Relaxed structures from a DFT study of the reaction N-H* + Hf(NMe2)4 → N-Hf(NMe2)3* + HNMe2 (first ligand exchange) on amorphous Si3N4 with 4.3 NH2 and 4.3 NH per nm²

They can include metastable forms and reference structures, such as a clean host or a free molecule. Learned potentials proposed many of the starting structures, and made any amorphous part.

A slab (H28N46Si31), relaxed in r2SCAN+rVV10 with the first 39 atoms held:
105
Lattice="10.7284 0 0 0.5929 10.8538 0 0 0 27.5" pbc="T T F"
H 2.188 4.547 6
H 5.754 2.33 6.18
H 10.494 4.261 6.169
H 3.997 7.335 6.398
H 6.981 8.052 6.417
H 3.483 2.948 6.589
H 6.258 10.457 6.727
H 5.228 4.859 6.786
Si 1.007 4.577 6.898
H 1.956 8.568 7.009
H 10.335 1.802 7.178
N 3.734 6.919 7.282
Si 5.192 1.868 7.478
N 3.711 2.662 7.536
N 8.811 6.255 7.483
H 2.967 10.382 7.474
N 5.474 0.144 7.553
H 8.732 0.884 7.605
H 11.187 8.916 7.608
N 0.959 6.191 7.706
Si 7.428 7.49 7.714
N 8.138 0.096 7.828
Si 4.791 5.75 7.882
Si 2.231 7.385 7.867
N 10.335 8.554 8.019
N 1.193 3.546 8.275
Si 10.277 6.88 8.401
N 3.258 10.443 8.433
Si 10.619 2.415 8.501
N 6.178 6.616 8.522
Si 6.697 0.455 8.707
N 6.376 2.136 8.839
Si 2.889 3.427 8.774
Si 9.291 9.658 8.783
Si 8.696 4.95 8.914
N 7.897 8.588 8.904
N 9.094 3.269 8.985
N 3.942 4.813 9.137
N 2.371 7.853 9.543
Si 2.26 0.795 9.616
N 0.538 1.137 9.561
Si 3.485 9.261 9.629
Si 7.496 3.029 9.838
N 9.803 5.959 9.788
N 7.274 4.74 9.892
N 3.076 2.261 9.996
N 4.979 8.626 9.999
Si 6.638 8.916 10.039
Si 6.423 6.199 10.216
N 7.101 10.53 10.344
N 9.643 10.519 10.316
Si 3.916 5.099 10.822
N 3.425 10.559 10.807
Si 10.523 0.267 10.897
Si 1.961 7.07 11.101
N 7.039 7.588 11.096
N 5.012 6.284 11.249
N 2.29 5.348 11.266
N 7.788 2.46 11.458
Si 10.04 5.742 11.45
Si 8.422 10.338 11.511
Si 3.652 2.448 11.62
N 4.631 3.793 11.596
Si 4.698 7.945 11.615
N 0.963 9.682 11.612
N 10.531 4.112 11.832
N 11.108 7.056 11.76
N 3.032 7.994 12.142
N 4.74 1.269 12.238
N 10.479 1.355 12.269
Si 9.435 2.774 12.275
Si 4.377 10.706 12.261
Si 1.469 4.262 12.397
Si 10.634 8.577 12.424
N 8.956 8.863 12.377
Si 6.448 1.776 12.541
H 5.078 4.027 12.475
N 8.728 6.023 12.513
Si 7.918 7.506 12.541
N 2.223 2.694 12.58
N 5.263 9.278 12.585
Si 2.144 9.368 12.838
N 7.383 0.391 12.898
Si 1.269 1.397 13.224
H 8.585 5.321 13.231
N 2.944 10.831 13.316
H 5.758 9.119 13.455
H 7.846 10.672 13.719
N 6.192 2.855 13.842
N 9.004 3.199 13.908
N 0.858 8.814 13.877
N 1.617 4.978 13.955
N 7.027 7.63 14.031
H 1.3 5.93 14.066
H 6.903 3.478 14.189
H 6.373 6.883 14.234
H 8.557 2.441 14.414
H 5.354 2.803 14.395
H 9.85 3.426 14.422
H 0.964 8.148 14.627
H 1.361 4.406 14.748
N 0.783 1.825 14.833
H 7.613 7.77 14.845
H 10.733 1.271 15.169
H 1.54 1.718 15.497

A slab (C8H52HfN50Si31), relaxed in r2SCAN+rVV10 with the first 39 atoms held:
142
Lattice="10.7284 0 0 0.5929 10.8538 0 0 0 27.5" pbc="T T F"
H 2.188 4.547 6
H 5.754 2.33 6.18
H 10.494 4.261 6.169
H 3.997 7.335 6.398
H 6.981 8.052 6.417
H 3.483 2.948 6.589
H 6.258 10.457 6.727
H 5.228 4.859 6.786
Si 1.007 4.577 6.898
H 1.956 8.568 7.009
H 10.335 1.802 7.178
N 3.734 6.919 7.282
Si 5.192 1.868 7.478
N 3.711 2.662 7.536
N 8.811 6.255 7.483
H 2.967 10.382 7.474
N 5.474 0.144 7.553
H 8.732 0.884 7.605
H 11.187 8.916 7.608
N 0.959 6.191 7.706
Si 7.428 7.49 7.714
N 8.138 0.096 7.828
Si 4.791 5.75 7.882
Si 2.231 7.385 7.867
N 10.335 8.554 8.019
N 1.193 3.546 8.275
Si 10.277 6.88 8.401
N 3.258 10.443 8.433
Si 10.619 2.415 8.501
N 6.178 6.616 8.522
Si 6.697 0.455 8.707
N 6.376 2.136 8.839
Si 2.889 3.427 8.774
Si 9.291 9.658 8.783
Si 8.696 4.95 8.914
N 7.897 8.588 8.904
N 9.094 3.269 8.985
N 3.942 4.813 9.137
N 2.371 7.853 9.543
Si 2.251 0.795 9.613
N 0.529 1.135 9.564
Si 3.475 9.263 9.636
Si 7.495 3.029 9.841
N 9.801 5.964 9.787
N 7.275 4.745 9.896
N 3.068 2.259 9.993
N 4.977 8.638 9.99
Si 6.63 8.928 10.011
Si 6.412 6.2 10.216
N 7.1 10.531 10.344
N 9.643 10.511 10.318
Si 3.914 5.092 10.825
N 3.397 10.562 10.81
Si 10.523 0.259 10.904
Si 1.983 7.079 11.111
N 6.981 7.625 11.12
N 5.005 6.281 11.239
N 2.294 5.353 11.276
Si 10.053 5.738 11.445
N 7.782 2.443 11.456
Si 8.425 10.327 11.513
Si 3.639 2.443 11.619
N 4.624 3.783 11.592
Si 4.751 7.953 11.618
N 0.953 9.672 11.624
N 10.53 4.107 11.829
N 0.392 7.05 11.763
N 3.067 8.021 12.138
N 4.719 1.253 12.233
N 10.465 1.346 12.277
Si 9.429 2.77 12.274
Si 4.327 10.708 12.278
Si 1.468 4.265 12.407
Si 10.633 8.561 12.434
N 8.95 8.841 12.368
Si 6.428 1.76 12.532
H 5.077 4.003 12.475
N 8.725 6.009 12.493
Si 7.917 7.484 12.538
N 2.212 2.691 12.579
N 5.22 9.278 12.687
H 6.185 9.559 12.829
N 7.302 0.332 12.894
Si 2.135 9.36 12.854
Si 1.252 1.405 13.237
H 8.592 5.299 13.206
N 2.912 10.836 13.325
N 6.18 2.897 13.786
H 7.867 10.694 13.789
N 8.997 3.194 13.906
N 0.862 8.785 13.881
N 1.607 4.982 13.96
N 7.017 7.427 14.041
H 6.101 7.876 14.017
H 6.94 3.452 14.149
H 1.324 5.943 14.078
H 6.839 6.455 14.286
H 8.569 2.433 14.425
H 5.422 2.759 14.436
H 9.844 3.433 14.415
H 0.964 8.139 14.649
N 0.783 1.859 14.838
H 1.368 4.421 14.765
H 8.961 0.087 15.048
H 4.158 6.221 14.998
H 9.531 7.088 15.004
H 10.748 1.314 15.221
H 3.477 8.64 15.152
H 1.553 1.81 15.495
H 9.602 5.409 15.541
H 9.756 9.31 15.645
H 6.82 1.304 15.736
C 9.55 6.452 15.894
N 7.813 10.087 15.926
C 9.251 10.255 15.859
C 4.616 6.371 15.991
H 5.445 5.661 16.095
C 3.986 8.669 16.128
N 5.078 7.729 16.186
H 4.338 9.695 16.27
H 5.497 0.346 16.405
C 6.586 0.452 16.391
H 10.497 6.655 16.428
Hf 7.046 8.227 16.483
H 3.853 6.087 16.734
N 8.399 6.688 16.73
H 9.667 10.654 16.8
H 3.225 8.468 16.901
H 6.907 0.722 17.409
H 8.404 4.759 17.603
C 8.429 5.823 17.892
H 7.572 6.018 18.539
H 9.343 5.97 18.49
N 6.775 8.644 18.468
H 8.759 9.345 18.546
H 4.821 7.977 18.782
C 7.911 9.151 19.21
C 5.665 8.369 19.348
H 7.677 10.091 19.734
H 5.334 9.274 19.882
H 8.253 8.434 19.974
H 5.93 7.629 20.122

A slab (C8H52HfN50Si31), relaxed in r2SCAN+rVV10 with the first 39 atoms held:
142
Lattice="10.7284 0 0 0.5929 10.8538 0 0 0 27.5" pbc="T T F"
H 2.188 4.547 6
H 5.754 2.33 6.18
H 10.494 4.261 6.169
H 3.997 7.335 6.398
H 6.981 8.052 6.417
H 3.483 2.948 6.589
H 6.258 10.457 6.727
H 5.228 4.859 6.786
Si 1.007 4.577 6.898
H 1.956 8.568 7.009
H 10.335 1.802 7.178
N 3.734 6.919 7.282
Si 5.192 1.868 7.478
N 3.711 2.662 7.536
N 8.811 6.255 7.483
H 2.967 10.382 7.474
N 5.474 0.144 7.553
H 8.732 0.884 7.605
H 11.187 8.916 7.608
N 0.959 6.191 7.706
Si 7.428 7.49 7.714
N 8.138 0.096 7.828
Si 4.791 5.75 7.882
Si 2.231 7.385 7.867
N 10.335 8.554 8.019
N 1.193 3.546 8.275
Si 10.277 6.88 8.401
N 3.258 10.443 8.433
Si 10.619 2.415 8.501
N 6.178 6.616 8.522
Si 6.697 0.455 8.707
N 6.376 2.136 8.839
Si 2.889 3.427 8.774
Si 9.291 9.658 8.783
Si 8.696 4.95 8.914
N 7.897 8.588 8.904
N 9.094 3.269 8.985
N 3.942 4.813 9.137
N 2.371 7.853 9.543
Si 2.26 0.792 9.614
N 0.539 1.141 9.566
Si 3.485 9.262 9.63
Si 7.498 3.027 9.845
N 9.808 5.955 9.787
N 7.275 4.742 9.894
N 3.091 2.25 9.977
N 4.978 8.628 10.004
Si 6.639 8.919 10.041
Si 6.425 6.202 10.219
N 7.099 10.532 10.345
N 9.638 10.525 10.32
Si 3.923 5.099 10.819
N 3.42 10.558 10.811
Si 10.52 0.269 10.9
Si 1.954 7.074 11.103
N 7.033 7.593 11.101
N 2.295 5.344 11.271
N 5.011 6.286 11.251
N 7.792 2.458 11.464
Si 10.025 5.754 11.453
Si 8.415 10.353 11.519
Si 3.672 2.438 11.593
N 4.632 3.793 11.583
Si 4.699 7.947 11.619
N 0.958 9.68 11.61
N 11.1 7.058 11.764
N 10.512 4.125 11.864
N 3.028 7.987 12.148
N 4.743 1.265 12.23
N 10.484 1.36 12.275
Si 9.419 2.767 12.312
Si 1.451 4.223 12.333
Si 4.377 10.708 12.265
Si 10.625 8.583 12.432
N 8.947 8.872 12.382
N 2.219 2.681 12.512
H 5.113 3.994 12.456
N 8.711 6.029 12.508
Si 6.441 1.794 12.566
Si 7.906 7.518 12.554
N 5.253 9.278 12.595
Si 2.134 9.363 12.841
N 7.38 0.405 12.911
Si 1.286 1.399 13.199
H 8.55 5.324 13.218
N 2.929 10.833 13.313
H 5.733 9.112 13.474
H 7.855 10.692 13.739
N 6.154 2.914 13.811
N 9.015 3.173 13.93
N 0.852 8.819 13.879
N 1.54 4.875 13.982
H 2.372 5.462 14.042
N 7.02 7.634 14.042
H 6.87 3.539 14.145
H 0.77 5.515 14.162
H 6.421 6.854 14.289
H 5.289 2.935 14.356
H 8.476 2.515 14.477
H 9.663 3.69 14.548
H 0.95 8.159 14.637
H 7.592 7.856 14.847
N 0.906 1.833 14.872
H 10.627 1.91 14.998
H 3.338 1.099 15.214
H 3.931 5.889 15.25
H 9.076 5.931 15.382
H 1.226 1.083 15.482
H 10.758 6.461 15.631
H 2.978 7.359 15.572
H 5.001 1.289 15.734
N 3.807 3.041 15.942
C 3.962 1.592 15.957
C 9.956 5.844 16.048
C 3.417 6.455 16.036
Hf 1.73 3.767 16.146
N 10.38 4.476 16.243
H 5.864 3.323 16.417
H 8.345 3.93 16.514
N 2.431 5.642 16.702
H 4.198 6.817 16.725
C 4.859 3.57 16.799
H 3.719 1.16 16.945
H 4.795 4.651 16.906
C 9.335 3.797 16.984
H 9.668 6.325 16.999
H 9.523 2.725 17.055
H 0.084 0.967 17.249
H 1.466 7.32 17.575
N 1.408 2.526 17.771
H 4.821 3.141 17.815
C 1.882 6.336 17.848
H 9.239 4.175 18.015
C 0.647 1.351 18.104
H 1.076 5.754 18.302
H 1.297 0.534 18.46
H 2.645 6.515 18.622
H 2.746 3.862 18.716
H 10.642 1.54 18.906
C 2.142 2.978 18.941
H 2.83 2.204 19.315
H 1.466 3.243 19.771

A slab (C8H52HfN50Si31), relaxed in r2SCAN+rVV10 with the first 39 atoms held:
142
Lattice="10.7284 0 0 0.5929 10.8538 0 0 0 27.5" pbc="T T F"
H 2.188 4.547 6
H 5.754 2.33 6.18
H 10.494 4.261 6.169
H 3.997 7.335 6.398
H 6.981 8.052 6.417
H 3.483 2.948 6.589
H 6.258 10.457 6.727
H 5.228 4.859 6.786
Si 1.007 4.577 6.898
H 1.956 8.568 7.009
H 10.335 1.802 7.178
N 3.734 6.919 7.282
Si 5.192 1.868 7.478
N 3.711 2.662 7.536
N 8.811 6.255 7.483
H 2.967 10.382 7.474
N 5.474 0.144 7.553
H 8.732 0.884 7.605
H 11.187 8.916 7.608
N 0.959 6.191 7.706
Si 7.428 7.49 7.714
N 8.138 0.096 7.828
Si 4.791 5.75 7.882
Si 2.231 7.385 7.867
N 10.335 8.554 8.019
N 1.193 3.546 8.275
Si 10.277 6.88 8.401
N 3.258 10.443 8.433
Si 10.619 2.415 8.501
N 6.178 6.616 8.522
Si 6.697 0.455 8.707
N 6.376 2.136 8.839
Si 2.889 3.427 8.774
Si 9.291 9.658 8.783
Si 8.696 4.95 8.914
N 7.897 8.588 8.904
N 9.094 3.269 8.985
N 3.942 4.813 9.137
N 2.371 7.853 9.543
Si 2.252 0.796 9.614
N 0.529 1.131 9.56
Si 3.48 9.263 9.634
Si 7.5 3.027 9.836
N 9.808 5.956 9.783
N 7.273 4.739 9.892
N 3.068 2.259 9.994
N 4.982 8.652 10.04
Si 6.647 8.913 10.039
Si 6.42 6.196 10.215
N 7.097 10.527 10.35
N 9.635 10.51 10.326
Si 3.913 5.098 10.825
N 3.41 10.56 10.807
Si 10.517 0.26 10.901
Si 1.957 7.066 11.103
N 7.047 7.582 11.084
N 5.006 6.289 11.244
N 2.286 5.345 11.268
N 7.797 2.45 11.45
Si 10.049 5.733 11.443
Si 8.413 10.337 11.53
Si 3.65 2.446 11.617
N 4.625 3.792 11.59
Si 4.686 7.944 11.627
N 0.952 9.673 11.615
N 10.533 4.101 11.821
N 11.104 7.054 11.759
N 3.025 7.991 12.144
N 4.741 1.26 12.223
N 10.485 1.345 12.274
Si 9.44 2.763 12.271
Si 4.378 10.7 12.25
Si 1.467 4.256 12.402
Si 10.624 8.569 12.435
N 8.938 8.851 12.396
Si 6.451 1.774 12.53
H 5.092 4.004 12.469
N 8.743 6.012 12.507
Si 7.911 7.482 12.532
N 2.225 2.689 12.584
N 5.263 9.253 12.662
Si 2.135 9.365 12.837
N 7.37 0.39 12.915
Si 1.274 1.393 13.233
H 8.582 5.279 13.189
N 2.95 10.822 13.311
H 5.212 9.118 13.676
H 7.778 10.667 13.735
N 6.181 2.933 13.767
N 9.011 3.186 13.906
H 6.012 7.434 13.947
N 0.864 8.802 13.878
N 1.588 4.968 13.961
H 1.231 5.904 14.093
N 7.015 7.349 14.053
H 6.957 3.453 14.151
H 8.606 2.411 14.423
H 5.431 2.777 14.422
H 9.855 3.447 14.41
H 7.169 6.412 14.422
H 0.97 8.158 14.647
H 3.569 7.012 14.669
N 0.801 1.82 14.84
H 1.38 4.379 14.756
H 8.98 0.02 15.029
H 9.447 7.107 15.001
H 10.748 1.285 15.201
H 4.91 6.083 15.348
H 1.561 1.737 15.506
H 3.279 9.449 15.532
H 9.481 5.442 15.586
C 4.207 6.896 15.559
H 6.941 1.371 15.664
H 9.715 9.27 15.716
C 9.418 6.495 15.907
N 4.896 8.12 15.924
C 9.261 10.248 15.881
N 7.817 10.154 15.979
C 3.937 9.123 16.35
H 5.559 0.529 16.366
C 6.651 0.574 16.362
H 3.551 6.542 16.373
Hf 6.921 8.343 16.37
H 10.343 6.709 16.474
N 8.236 6.762 16.693
H 4.447 10.013 16.73
H 9.704 10.674 16.798
H 3.291 8.749 17.161
H 6.978 0.882 17.368
H 8.251 4.868 17.637
C 8.243 5.941 17.887
N 6.528 8.671 18.357
H 7.363 6.138 18.499
H 9.134 6.128 18.508
H 4.721 7.624 18.529
H 8.361 9.673 18.606
C 5.449 8.141 19.156
C 7.535 9.277 19.203
H 4.921 8.932 19.712
H 7.123 10.108 19.797
H 5.814 7.422 19.908
H 7.958 8.553 19.917

A slab (C8H52HfN50Si31), relaxed in r2SCAN+rVV10 with the first 39 atoms held:
142
Lattice="10.7284 0 0 0.5929 10.8538 0 0 0 27.5" pbc="T T F"
H 2.188 4.547 6
H 5.754 2.33 6.18
H 10.494 4.26 6.169
H 3.997 7.335 6.398
H 6.981 8.052 6.418
H 3.483 2.948 6.589
H 6.258 10.457 6.727
H 5.228 4.858 6.786
Si 1.007 4.578 6.898
H 1.956 8.568 7.009
H 10.335 1.802 7.178
N 3.734 6.919 7.282
Si 5.192 1.868 7.478
N 3.711 2.662 7.536
N 8.811 6.255 7.483
H 2.967 10.382 7.474
N 5.474 0.144 7.553
H 8.732 0.884 7.606
H 11.187 8.916 7.608
N 0.959 6.191 7.706
Si 7.428 7.49 7.714
N 8.138 0.096 7.828
Si 4.791 5.75 7.882
Si 2.231 7.385 7.867
N 10.335 8.554 8.019
N 1.193 3.546 8.276
Si 10.277 6.88 8.401
N 3.258 10.443 8.433
Si 10.619 2.415 8.501
N 6.178 6.616 8.522
Si 6.696 0.455 8.708
N 6.376 2.136 8.84
Si 2.89 3.427 8.774
Si 9.291 9.658 8.783
Si 8.696 4.95 8.914
N 7.897 8.588 8.904
N 9.094 3.269 8.985
N 3.942 4.813 9.137
N 2.371 7.853 9.543
Si 2.26 0.795 9.617
N 0.538 1.134 9.554
Si 3.488 9.262 9.629
Si 7.498 3.028 9.834
N 9.806 5.953 9.784
N 7.276 4.742 9.896
N 3.065 2.267 10.007
N 4.981 8.625 9.996
Si 6.64 8.919 10.041
Si 6.428 6.203 10.217
N 7.103 10.532 10.345
N 9.647 10.516 10.315
Si 3.929 5.097 10.826
N 3.428 10.559 10.805
Si 10.528 0.265 10.895
Si 1.963 7.079 11.1
N 7.043 7.592 11.099
N 2.314 5.354 11.313
N 5.017 6.288 11.251
N 7.795 2.45 11.445
Si 10.035 5.75 11.447
Si 8.428 10.336 11.512
Si 3.651 2.458 11.63
N 4.644 3.792 11.59
Si 4.7 7.95 11.614
N 0.964 9.682 11.613
N 11.104 7.063 11.738
N 10.525 4.119 11.847
N 3.033 7.998 12.139
N 4.737 1.274 12.243
N 10.496 1.357 12.258
Si 9.436 2.758 12.275
Si 4.372 10.712 12.265
Si 1.448 4.267 12.401
Si 10.643 8.575 12.432
N 8.963 8.865 12.383
Si 6.453 1.776 12.525
H 5.122 3.997 12.465
N 8.739 6.034 12.526
Si 7.919 7.516 12.55
N 2.233 2.732 12.612
N 5.258 9.284 12.584
Si 2.14 9.376 12.843
N 7.38 0.389 12.896
H 8.542 5.3 13.199
Si 1.272 1.419 13.252
N 2.939 10.843 13.312
H 5.772 9.123 13.445
H 7.845 10.674 13.721
N 6.213 2.912 13.78
N 8.992 3.184 13.9
H 1.814 6.016 13.878
N 0.875 8.788 13.88
N 1.382 5.098 13.99
N 7.018 7.652 14.027
H 6.989 3.454 14.133
H 0.398 5.309 14.164
H 6.374 6.902 14.251
H 8.555 2.403 14.38
H 9.842 3.363 14.435
H 5.507 2.715 14.469
H 1.045 8.09 14.599
H 3.879 6.171 14.664
N 0.747 1.877 14.809
H 7.586 7.833 14.844
H 3.872 7.929 14.823
H 3.746 3.859 14.981
H 0.15 1.222 15.296
H 3.731 2.136 15.358
C 3.769 6.989 15.386
H 1.416 2.304 15.452
H 8.513 5.693 15.497
H 9.81 6.891 15.653
C 3.749 3.144 15.81
N 2.503 6.914 16.086
H 4.629 6.944 16.08
C 9.299 6.069 16.17
H 4.706 3.245 16.353
H 2.364 9.009 16.36
H 8.771 3.488 16.547
N 10.228 5.025 16.525
Hf 1.548 5.127 16.584
N 2.618 3.36 16.679
C 2.349 8.077 16.947
H 8.792 6.496 17.053
C 9.555 3.925 17.184
H 2.47 1.367 17.379
H 10.263 3.128 17.432
H 1.4 8.037 17.487
H 3.155 8.15 17.695
C 2.598 2.394 17.758
H 9.07 4.241 18.121
H 3.537 2.409 18.333
H 1.784 2.611 18.451
H 3.662 5.11 18.589
N 1.582 5.435 18.608
H 10.316 5.933 18.991
C 2.867 5.414 19.278
C 0.547 5.884 19.506
H 3.135 6.402 19.682
H 0.765 6.888 19.908
H 2.877 4.707 20.123
H 0.436 5.216 20.374

A slab (C6H45HfN49Si31), relaxed in r2SCAN+rVV10 with the first 39 atoms held:
132
Lattice="10.7284 0 0 0.5929 10.8538 0 0 0 27.5" pbc="T T F"
H 2.188 4.547 6
H 5.754 2.33 6.18
H 10.494 4.261 6.169
H 3.997 7.335 6.398
H 6.981 8.052 6.417
H 3.483 2.948 6.589
H 6.258 10.457 6.727
H 5.228 4.859 6.786
Si 1.007 4.577 6.898
H 1.956 8.568 7.009
H 10.335 1.802 7.178
N 3.734 6.919 7.282
Si 5.192 1.868 7.478
N 3.711 2.662 7.536
N 8.811 6.255 7.483
H 2.967 10.382 7.474
N 5.474 0.144 7.553
H 8.732 0.884 7.605
H 11.187 8.916 7.608
N 0.959 6.191 7.706
Si 7.428 7.49 7.714
N 8.138 0.096 7.828
Si 4.791 5.75 7.882
Si 2.231 7.385 7.867
N 10.335 8.554 8.019
N 1.193 3.546 8.275
Si 10.277 6.88 8.401
N 3.258 10.443 8.433
Si 10.619 2.415 8.501
N 6.178 6.616 8.522
Si 6.697 0.455 8.707
N 6.376 2.136 8.839
Si 2.889 3.427 8.774
Si 9.291 9.658 8.783
Si 8.696 4.95 8.914
N 7.897 8.588 8.904
N 9.094 3.269 8.985
N 3.942 4.813 9.137
N 2.371 7.853 9.543
Si 2.263 0.793 9.615
N 0.54 1.14 9.569
Si 3.485 9.26 9.63
Si 7.499 3.028 9.841
N 9.797 5.968 9.783
N 7.275 4.74 9.895
N 3.09 2.253 9.985
N 4.98 8.627 10.001
Si 6.64 8.918 10.04
Si 6.424 6.199 10.216
N 7.103 10.531 10.346
N 9.644 10.521 10.319
Si 3.918 5.094 10.824
N 3.425 10.559 10.811
Si 10.525 0.265 10.903
Si 1.963 7.061 11.102
N 7.033 7.59 11.102
N 5.012 6.28 11.25
N 2.294 5.339 11.277
Si 10.035 5.741 11.44
N 7.796 2.457 11.463
Si 8.423 10.34 11.516
Si 3.668 2.44 11.605
N 4.639 3.789 11.59
Si 4.704 7.941 11.615
N 0.96 9.68 11.62
N 10.515 4.1 11.773
N 11.107 7.05 11.756
N 3.035 7.989 12.136
N 4.747 1.265 12.242
N 10.485 1.355 12.285
Si 9.439 2.776 12.269
Si 4.384 10.702 12.262
Si 1.439 4.239 12.381
Si 10.635 8.568 12.429
N 8.958 8.863 12.379
N 2.226 2.679 12.539
H 5.102 4.008 12.466
N 8.731 6.026 12.511
Si 7.918 7.509 12.547
Si 6.454 1.782 12.559
N 5.259 9.273 12.593
Si 2.143 9.349 12.839
N 7.389 0.394 12.906
Si 1.294 1.385 13.203
H 8.552 5.313 13.208
N 2.938 10.818 13.317
H 5.761 9.112 13.46
H 7.869 10.683 13.735
N 6.201 2.884 13.833
N 9.071 3.251 13.902
N 0.867 8.789 13.882
N 1.416 4.784 13.994
N 7.034 7.633 14.037
H 6.921 3.514 14.147
H 1.158 5.762 14.093
H 9.819 3.778 14.343
H 6.401 6.879 14.276
H 5.363 2.871 14.408
H 8.655 2.585 14.54
H 3.872 6.019 14.534
H 0.988 8.091 14.603
H 7.607 7.841 14.845
N 0.995 1.806 14.894
H 10.755 2.038 15.085
H 3.366 0.855 15.259
H 3.489 7.513 15.396
H 1.226 1.015 15.488
C 3.81 6.465 15.532
H 5.06 1.043 15.69
Hf 2.147 3.918 15.751
C 4.031 1.298 15.996
H 4.828 6.504 15.96
N 3.858 2.736 16.107
N 2.905 5.722 16.384
H 5.896 2.993 16.649
H 10.425 5.496 16.608
H 3.868 0.791 16.963
C 4.884 3.245 17.011
H 4.816 4.327 17.115
N 0.727 3.769 17.201
H 9.378 4.194 17.21
C 10.353 4.691 17.346
H 2.458 7.384 17.615
C 2.809 6.341 17.686
H 1.529 2.023 18.043
H 4.797 2.801 18.015
H 10.483 2.097 18.069
C 0.675 2.696 18.167
H 3.786 6.374 18.197
H 10.336 5.158 18.343
H 2.116 5.788 18.321
H 0.702 3.073 19.201

A slab (C6H45HfN49Si31), relaxed in r2SCAN+rVV10 with the first 39 atoms held:
132
Lattice="10.7284 0 0 0.5929 10.8538 0 0 0 27.5" pbc="T T F"
H 2.188 4.547 6
H 5.754 2.33 6.18
H 10.494 4.261 6.169
H 3.997 7.335 6.398
H 6.981 8.052 6.417
H 3.483 2.948 6.589
H 6.258 10.457 6.727
H 5.228 4.859 6.786
Si 1.007 4.577 6.898
H 1.956 8.568 7.009
H 10.335 1.802 7.178
N 3.734 6.919 7.282
Si 5.192 1.868 7.478
N 3.711 2.662 7.536
N 8.811 6.255 7.483
H 2.967 10.382 7.474
N 5.474 0.144 7.553
H 8.732 0.884 7.605
H 11.187 8.916 7.608
N 0.959 6.191 7.706
Si 7.428 7.49 7.714
N 8.138 0.096 7.828
Si 4.791 5.75 7.882
Si 2.231 7.385 7.867
N 10.335 8.554 8.019
N 1.193 3.546 8.275
Si 10.277 6.88 8.401
N 3.258 10.443 8.433
Si 10.619 2.415 8.501
N 6.178 6.616 8.522
Si 6.697 0.455 8.707
N 6.376 2.136 8.839
Si 2.889 3.427 8.774
Si 9.291 9.658 8.783
Si 8.696 4.95 8.914
N 7.897 8.588 8.904
N 9.094 3.269 8.985
N 3.942 4.813 9.137
N 2.371 7.853 9.543
Si 2.261 0.793 9.616
N 0.538 1.137 9.568
Si 3.484 9.26 9.631
Si 7.497 3.029 9.837
N 9.797 5.967 9.784
N 7.275 4.74 9.894
N 3.088 2.253 9.985
N 4.979 8.629 10.004
Si 6.639 8.917 10.041
Si 6.423 6.199 10.217
N 7.103 10.53 10.347
N 9.646 10.515 10.32
Si 3.918 5.096 10.823
N 3.421 10.559 10.813
Si 10.525 0.262 10.904
Si 1.962 7.063 11.102
N 7.036 7.589 11.101
N 5.012 6.282 11.25
N 2.292 5.341 11.267
Si 10.036 5.739 11.441
N 7.791 2.454 11.456
Si 8.424 10.335 11.516
Si 3.663 2.442 11.606
N 4.637 3.789 11.588
Si 4.7 7.943 11.618
N 0.959 9.681 11.63
N 10.517 4.099 11.778
N 11.106 7.052 11.753
N 3.032 7.989 12.143
N 4.743 1.266 12.245
N 10.481 1.355 12.28
Si 9.437 2.776 12.264
Si 4.376 10.704 12.266
Si 1.446 4.245 12.379
Si 10.634 8.566 12.434
N 8.956 8.86 12.384
Si 6.454 1.777 12.544
N 2.224 2.681 12.544
H 5.095 4.007 12.468
N 8.731 6.023 12.513
Si 7.916 7.505 12.548
N 5.256 9.276 12.595
N 7.389 0.391 12.904
Si 2.14 9.353 12.852
Si 1.282 1.396 13.208
H 8.566 5.316 13.219
N 2.935 10.828 13.327
H 5.755 9.116 13.464
H 7.863 10.678 13.73
N 6.204 2.893 13.815
N 9.044 3.229 13.894
N 0.863 8.783 13.889
N 1.431 4.86 13.964
H 1.238 5.859 13.988
N 7.025 7.621 14.036
H 6.944 3.489 14.149
H 6.376 6.872 14.248
H 5.426 2.79 14.447
H 9.794 3.714 14.379
H 8.629 2.534 14.501
H 0.979 8.093 14.619
N 0.91 1.85 14.877
H 7.603 7.782 14.852
H 3.723 6.058 15.031
H 3.574 1.46 15.102
H 10.643 1.825 15.07
H 1.348 1.184 15.507
H 3.238 7.621 15.697
Hf 1.684 4.104 15.874
C 3.454 6.57 15.961
H 9.968 5.868 16.079
C 3.797 1.648 16.154
H 4.894 1.706 16.256
H 8.674 4.689 16.37
N 3.156 2.849 16.635
N 2.322 5.926 16.596
H 4.342 6.583 16.615
H 3.492 0.75 16.722
C 9.628 5.081 16.76
N 10.632 4.046 16.881
H 9.308 2.475 17.411
H 1.663 7.669 17.6
H 9.409 5.552 17.731
C 10.214 2.992 17.776
C 1.94 6.621 17.802
H 0.274 2.243 17.886
C 3.645 3.171 17.965
H 4.729 3.372 17.968
H 1.086 6.129 18.272
H 3.148 4.059 18.364
H 2.76 6.65 18.539
H 3.471 2.344 18.671
H 9.975 3.374 18.78
